Relaxed structures: In0.3125Ga0.6875As0.3125Sb0.6875/Al0.0625Ga0.9375Sb on InAs(001)

Each layer is strained to the substrate's lattice, and an alloy is one quasirandom cell.

A superlattice of the two layers (Al2As6Ga39In7Sb42), relaxed in r2SCAN:
96
Lattice="8.6069 0 0 0 8.6069 0 0 0 36.7571" pbc="T T T"
Ga 0.017 4.31 0.623
Ga 4.293 4.301 0.626
Ga 4.362 8.579 0.798
In 8.549 8.588 0.798
Sb 6.455 4.372 2.102
Sb 2.158 4.286 2.174
As 6.358 8.503 2.262
Sb 2.243 0.017 2.403
In 6.44 2.093 3.717
Ga 6.421 6.482 3.686
Ga 2.178 6.37 3.779
Ga 2.175 2.242 3.856
Sb 8.584 6.366 5.215
Sb 4.322 6.357 5.297
Sb 0.047 2.259 5.398
Sb 4.267 2.27 5.433
In 0.045 8.547 6.905
Ga 4.403 4.361 7.014
Ga 8.529 4.386 6.967
In 4.255 8.575 6.964
As 6.473 4.431 8.397
Sb 2.154 4.344 8.482
Sb 6.477 8.501 8.588
Sb 2.122 8.594 8.716
In 6.53 2.309 9.96
Ga 6.455 6.315 10.038
Ga 2.069 2.225 10.089
Ga 2.163 6.401 10.14
As 8.596 6.323 11.392
As 0.056 2.277 11.503
As 4.323 6.407 11.458
Sb 4.251 2.169 11.572
Ga 0.034 4.344 12.865
Ga 4.283 4.429 12.939
Ga 4.373 8.453 12.928
In 8.543 8.561 12.851
Sb 6.476 4.4 14.361
As 6.378 8.475 14.373
Sb 2.143 4.352 14.468
Sb 2.226 8.569 14.478
In 6.429 2.047 15.858
Ga 6.448 6.532 15.906
Ga 2.181 2.163 15.955
Ga 2.137 6.457 16.036
Sb 0.065 2.135 17.512
Sb 4.324 6.466 17.504
Sb 8.567 6.483 17.502
Sb 4.243 2.148 17.57
Ga 8.595 4.31 19.012
Al 0.013 0.003 19.074
Ga 4.313 4.324 19.053
Ga 4.287 8.593 19.069
Sb 6.444 0.01 20.59
Sb 2.142 4.321 20.561
Sb 6.462 4.299 20.577
Sb 2.16 8.59 20.62
Ga 2.153 2.168 22.103
Ga 6.447 2.157 22.12
Ga 2.15 6.441 22.134
Ga 6.454 6.456 22.107
Sb 0 2.155 23.637
Sb 4.297 2.16 23.645
Sb 4.308 6.448 23.647
Sb 8.599 6.452 23.647
Ga 4.302 0 25.171
Ga 8.606 0.002 25.166
Ga 4.304 4.304 25.177
Ga 8.603 4.302 25.172
Sb 2.147 -0.001 26.7
Sb 6.457 0.001 26.703
Sb 2.15 4.305 26.7
Sb 6.454 4.303 26.703
Ga 2.149 2.154 28.228
Ga 6.455 2.156 28.231
Ga 2.148 6.453 28.231
Ga 6.456 6.451 28.234
Sb 4.302 2.146 29.754
Sb 8.606 2.164 29.762
Sb 0.001 6.441 29.77
Sb 4.3 6.457 29.759
Ga 4.306 0 31.293
Al 8.602 0.003 31.296
Ga 0.006 4.298 31.318
Ga 4.295 4.299 31.275
Sb 2.161 0.008 32.822
Sb 2.176 4.289 32.845
Sb 6.43 4.3 32.817
Sb 6.444 8.603 32.836
Ga 2.177 6.469 34.343
Ga 2.179 2.129 34.39
Ga 6.429 2.155 34.354
Ga 6.431 6.444 34.359
Sb 0.011 6.41 35.828
Sb 4.323 2.101 35.947
Sb 8.592 2.187 35.854
Sb 4.294 6.482 35.917
